Relaxed structures: Fm-3m Cu(111) on Pbam Ca2SnO4(010)

7 cells of Cu(111) on 2 of Ca2SnO4(010), with [12-3] along [001]; the film is strained by −0.6% and −2.1% in the plane and +1.0% along its normal. The learned potential PET-MAD placed the film on the substrate, for up to three pairs of terminations. DFT then relaxed up to 6 Å on each side of the interface, with the rest of the substrate held and the rest of the film rigid, and the same atoms of each slab alone.

The interface (Ca16Cu42O32Sn8), relaxed in r2SCAN+rVV10:
98
Lattice="-6.5358 0 0 -3.2679 -5.7479 0 0 0 43.2" pbc="T T F"
O -8.17 -5.042 6.625
O -4.902 -5.042 6.625
Ca -6.535 -3.573 6.628
Ca -3.267 -3.573 6.628
O -4.902 -2.159 7.605
O -1.634 -2.159 7.605
Ca -6.535 -0.454 7.753
Ca -3.267 -0.454 7.753
O -6.537 -4.192 9.074
O -3.269 -4.192 9.074
Sn -8.17 -2.888 9.51
Sn -4.902 -2.888 9.51
O -6.536 -1.583 9.984
O -3.268 -1.583 9.984
Ca -6.536 -5.345 11.267
Ca -3.268 -5.345 11.267
O -8.17 -3.66 11.378
O -4.902 -3.66 11.378
O -4.902 -0.786 12.478
O -1.634 -0.786 12.478
Ca -6.536 -2.471 12.589
Ca -3.268 -2.471 12.589
O -6.536 -4.443 13.873
O -3.268 -4.443 13.873
Sn -4.902 0 14.348
Sn -1.634 0 14.348
O -6.536 -1.305 14.823
O -3.268 -1.305 14.823
Ca -6.536 -3.277 16.107
Ca -3.268 -3.277 16.107
O -8.17 -4.962 16.218
O -4.902 -4.962 16.218
O -4.902 -2.088 17.318
O -1.634 -2.088 17.318
Ca -6.536 -0.403 17.429
Ca -3.268 -0.403 17.429
O -6.536 -4.179 18.713
O -3.268 -4.179 18.713
Sn -4.902 -2.874 19.188
Sn -1.634 -2.874 19.188
O -6.537 -1.569 19.65
O -3.263 -1.568 19.656
Ca -6.531 -5.337 20.92
Ca -3.265 -5.342 20.914
O -8.167 -3.652 21.052
O -4.899 -3.656 21.052
O -4.91 -0.791 22.114
O -1.603 -0.787 22.179
Ca -6.528 -2.456 22.281
Ca -3.26 -2.467 22.275
O -6.555 -4.471 23.355
O -3.262 -4.498 23.414
Sn -8.155 -5.659 23.925
Sn -4.936 -5.604 23.965
O -3.277 -1.282 24.37
O -6.371 -1.36 24.575
Cu -5.632 -2.413 26.163
Cu -3.746 -4.075 26.263
Cu -3.267 -1.635 26.279
Cu -0.91 -0.771 26.343
Cu -6.045 -4.861 26.356
Cu -7.936 -3.282 26.358
Cu -8.37 -5.629 26.502
Cu -5.128 -3.727 28.338
Cu -3.284 -5.399 28.447
Cu -2.801 -2.939 28.358
Cu -6.986 -2.114 28.364
Cu -4.661 -1.316 28.384
Cu -2.337 -0.494 28.381
Cu -7.444 -4.573 28.456
Cu -4.685 -5.093 30.457
Cu -8.874 -4.273 30.472
Cu -6.529 -3.451 30.46
Cu -4.198 -2.643 30.459
Cu -1.865 -1.822 30.458
Cu -6.068 -1.001 30.47
Cu -3.734 -0.185 30.468
Cu -8.412 -5.638 32.537
Cu -6.078 -4.817 32.537
Cu -3.744 -3.996 32.537
Cu -7.945 -3.175 32.537
Cu -5.611 -2.354 32.537
Cu -3.277 -1.533 32.537
Cu -0.943 -0.712 32.537
Cu -3.29 -5.365 34.586
Cu -7.492 -4.544 34.586
Cu -5.157 -3.723 34.586
Cu -2.823 -2.902 34.586
Cu -7.025 -2.081 34.586
Cu -4.69 -1.26 34.586
Cu -2.356 -0.439 34.586
Cu -4.698 -5.084 36.636
Cu -8.9 -4.263 36.636
Cu -6.565 -3.442 36.636
Cu -4.231 -2.621 36.636
Cu -1.897 -1.8 36.636
Cu -6.099 -0.978 36.636
Cu -3.764 -0.157 36.636

The strained slab of Fm-3m Cu(111) alone (Cu42), relaxed in r2SCAN+rVV10:
42
Lattice="-6.5358 0 0 -3.2679 -5.7479 0 0 0 24" pbc="T T F"
Cu -8.374 -5.676 6.837
Cu -6.04 -4.855 6.837
Cu -3.706 -4.034 6.836
Cu -7.907 -3.213 6.837
Cu -5.573 -2.392 6.836
Cu -3.239 -1.57 6.837
Cu -0.905 -0.749 6.836
Cu -3.255 -5.389 8.892
Cu -7.457 -4.568 8.893
Cu -5.122 -3.747 8.892
Cu -2.788 -2.926 8.892
Cu -6.99 -2.104 8.892
Cu -4.655 -1.283 8.893
Cu -2.321 -0.462 8.892
Cu -4.671 -5.097 10.955
Cu -8.872 -4.276 10.955
Cu -6.538 -3.455 10.955
Cu -4.204 -2.634 10.955
Cu -1.869 -1.813 10.955
Cu -6.071 -0.992 10.955
Cu -3.737 -0.171 10.956
Cu -8.416 -5.637 13.024
Cu -6.081 -4.816 13.024
Cu -3.747 -3.995 13.024
Cu -7.949 -3.174 13.024
Cu -5.614 -2.353 13.024
Cu -3.28 -1.531 13.024
Cu -0.946 -0.71 13.024
Cu -3.293 -5.364 15.074
Cu -7.495 -4.543 15.074
Cu -5.161 -3.722 15.074
Cu -2.826 -2.9 15.074
Cu -7.028 -2.079 15.074
Cu -4.694 -1.258 15.074
Cu -2.36 -0.437 15.074
Cu -4.702 -5.083 17.123
Cu -8.903 -4.262 17.123
Cu -6.569 -3.44 17.123
Cu -4.235 -2.619 17.123
Cu -1.9 -1.798 17.123
Cu -6.102 -0.977 17.123
Cu -3.768 -0.156 17.123

The interface (Ca16Cu42O32Sn8), relaxed in r2SCAN+rVV10:
98
Lattice="-6.5358 0 0 -3.2679 -5.7479 0 0 0 44.8" pbc="T T F"
O -6.536 -4.664 7.103
O -3.268 -4.664 7.103
Sn -4.903 -0.036 7.714
Sn -1.635 -0.036 7.714
O -6.536 -1.327 8.082
O -3.268 -1.327 8.082
Ca -6.536 -3.281 9.284
Ca -3.268 -3.281 9.284
O -8.171 -4.953 9.539
O -4.904 -4.953 9.539
O -4.904 -2.093 10.551
O -1.636 -2.093 10.551
Ca -6.537 -0.406 10.736
Ca -3.269 -0.406 10.736
O -6.536 -4.179 11.982
O -3.268 -4.179 11.982
Sn -4.902 -2.874 12.424
Sn -1.634 -2.874 12.424
O -6.536 -1.569 12.899
O -3.268 -1.569 12.899
Ca -6.536 -5.345 14.183
Ca -3.268 -5.345 14.183
O -8.17 -3.66 14.295
O -4.902 -3.66 14.295
O -4.902 -0.786 15.394
O -1.634 -0.786 15.394
Ca -6.536 -2.471 15.506
Ca -3.268 -2.471 15.506
O -6.536 -4.443 16.789
O -3.268 -4.443 16.789
Sn -4.902 0 17.264
Sn -1.634 0 17.264
O -6.536 -1.305 17.74
O -3.268 -1.305 17.74
Ca -6.536 -3.277 19.023
Ca -3.268 -3.277 19.023
O -8.17 -4.962 19.135
O -4.902 -4.962 19.135
O -4.9 -2.084 20.217
O -1.635 -2.084 20.221
Ca -6.535 -0.402 20.334
Ca -3.268 -0.399 20.339
O -6.533 -4.176 21.609
O -3.268 -4.173 21.602
Sn -8.169 -2.886 22.072
Sn -4.9 -2.887 22.067
O -6.532 -1.572 22.562
O -3.27 -1.568 22.575
Ca -6.533 -5.338 23.916
Ca -3.275 -5.333 23.889
O -8.171 -3.653 23.945
O -4.896 -3.653 23.947
Ca -6.522 -2.341 24.956
Ca -3.269 -2.317 24.993
O -1.61 -0.757 25.111
O -4.926 -0.688 25.101
Cu -5.314 -0.088 26.986
Cu -1.271 -0.834 27.13
Cu -6.314 -4.933 27.501
Cu -3.98 -4.136 27.461
Cu -8.204 -3.359 27.519
Cu -5.865 -2.508 27.657
Cu -3.54 -1.706 27.691
Cu -3.491 -5.633 29.318
Cu -7.737 -4.796 29.496
Cu -2.542 -0.62 29.545
Cu -5.375 -3.943 29.588
Cu -3.061 -3.141 29.599
Cu -7.293 -2.279 29.564
Cu -4.924 -1.453 29.631
Cu -4.909 -5.294 31.598
Cu -2.598 -4.492 31.58
Cu -6.809 -3.649 31.598
Cu -4.47 -2.827 31.639
Cu -2.139 -2.003 31.624
Cu -6.344 -1.172 31.609
Cu -3.983 -0.351 31.623
Cu -6.336 -5.01 33.684
Cu -4.002 -4.188 33.684
Cu -8.204 -3.367 33.684
Cu -5.869 -2.546 33.684
Cu -3.535 -1.725 33.684
Cu -1.201 -0.904 33.684
Cu -5.402 -0.083 33.684
Cu -3.548 -5.558 35.734
Cu -7.75 -4.736 35.734
Cu -5.415 -3.915 35.734
Cu -3.081 -3.094 35.734
Cu -7.283 -2.273 35.734
Cu -4.949 -1.452 35.734
Cu -2.614 -0.631 35.734
Cu -4.956 -5.276 37.783
Cu -2.622 -4.455 37.783
Cu -6.824 -3.634 37.783
Cu -4.489 -2.813 37.783
Cu -2.155 -1.992 37.783
Cu -6.357 -1.171 37.783
Cu -4.022 -0.349 37.783

The interface (Ca16Cu42O32Sn8), relaxed in r2SCAN+rVV10:
98
Lattice="-6.5358 0 0 -3.2679 -5.7479 0 0 0 44.8" pbc="T T F"
O -4.905 -1.869 7.111
O -1.637 -1.869 7.111
Ca -6.538 -0.511 7.348
Ca -3.27 -0.511 7.348
O -6.536 -4.233 8.417
O -3.268 -4.233 8.417
Sn -8.17 -2.897 8.847
Sn -4.902 -2.897 8.847
O -6.537 -1.609 9.427
O -3.268 -1.609 9.427
Ca -6.535 -5.338 10.668
Ca -3.267 -5.338 10.668
O -8.17 -3.673 10.729
O -4.902 -3.673 10.729
O -4.903 -0.788 11.846
O -1.635 -0.788 11.846
Ca -6.536 -2.471 11.942
Ca -3.268 -2.471 11.942
O -6.536 -4.443 13.225
O -3.268 -4.443 13.225
Sn -4.902 0 13.701
Sn -1.634 0 13.701
O -6.536 -1.305 14.176
O -3.268 -1.305 14.176
Ca -6.536 -3.277 15.459
Ca -3.268 -3.277 15.459
O -8.17 -4.962 15.571
O -4.902 -4.962 15.571
O -4.902 -2.088 16.67
O -1.634 -2.088 16.67
Ca -6.536 -0.403 16.782
Ca -3.268 -0.403 16.782
O -6.536 -4.179 18.066
O -3.268 -4.179 18.066
Sn -4.902 -2.874 18.541
Sn -1.634 -2.874 18.541
O -6.536 -1.569 19.016
O -3.268 -1.569 19.016
Ca -6.536 -5.338 20.314
Ca -3.267 -5.337 20.312
O -8.171 -3.655 20.402
O -4.9 -3.656 20.4
O -4.9 -0.771 21.508
O -1.634 -0.784 21.505
Ca -6.532 -2.451 21.562
Ca -3.271 -2.456 21.575
O -6.526 -4.464 22.853
O -3.275 -4.463 22.878
Sn -4.895 -0.011 23.404
Sn -1.638 -0.035 23.397
O -3.278 -1.353 23.786
O -6.525 -1.331 23.778
Ca -6.514 -3.272 24.913
Ca -3.283 -3.316 24.948
O -4.93 -4.846 25.202
O -8.143 -4.744 25.178
Cu -5.366 -5.52 27.09
Cu -7.807 -4.743 27.226
Cu -1.692 -2.25 27.518
Cu -4.006 -1.468 27.467
Cu -6.338 -0.66 27.473
Cu -5.887 -3.074 27.645
Cu -3.566 -3.887 27.678
Cu -6.797 -5.736 29.36
Cu -9.121 -4.985 29.542
Cu -1.233 -0.816 29.485
Cu -4.961 -4.157 29.618
Cu -7.322 -3.331 29.563
Cu -3.095 -2.47 29.603
Cu -5.414 -1.659 29.585
Cu -4.039 -5.238 31.621
Cu -6.395 -4.416 31.611
Cu -2.191 -3.589 31.623
Cu -4.525 -2.764 31.634
Cu -6.866 -1.939 31.595
Cu -2.654 -1.096 31.581
Cu -4.968 -0.295 31.603
Cu -5.474 -5.527 33.683
Cu -7.808 -4.706 33.683
Cu -3.607 -3.885 33.683
Cu -5.941 -3.064 33.683
Cu -1.739 -2.243 33.683
Cu -4.074 -1.421 33.683
Cu -6.408 -0.6 33.683
Cu -9.222 -4.979 35.733
Cu -5.02 -4.158 35.733
Cu -7.354 -3.337 35.733
Cu -3.153 -2.515 35.733
Cu -5.487 -1.694 35.733
Cu -1.286 -0.873 35.733
Cu -3.62 -0.052 35.733
Cu -4.094 -5.26 37.782
Cu -6.428 -4.439 37.782
Cu -2.227 -3.618 37.782
Cu -4.561 -2.797 37.782
Cu -6.895 -1.976 37.782
Cu -2.694 -1.155 37.782
Cu -5.028 -0.333 37.782
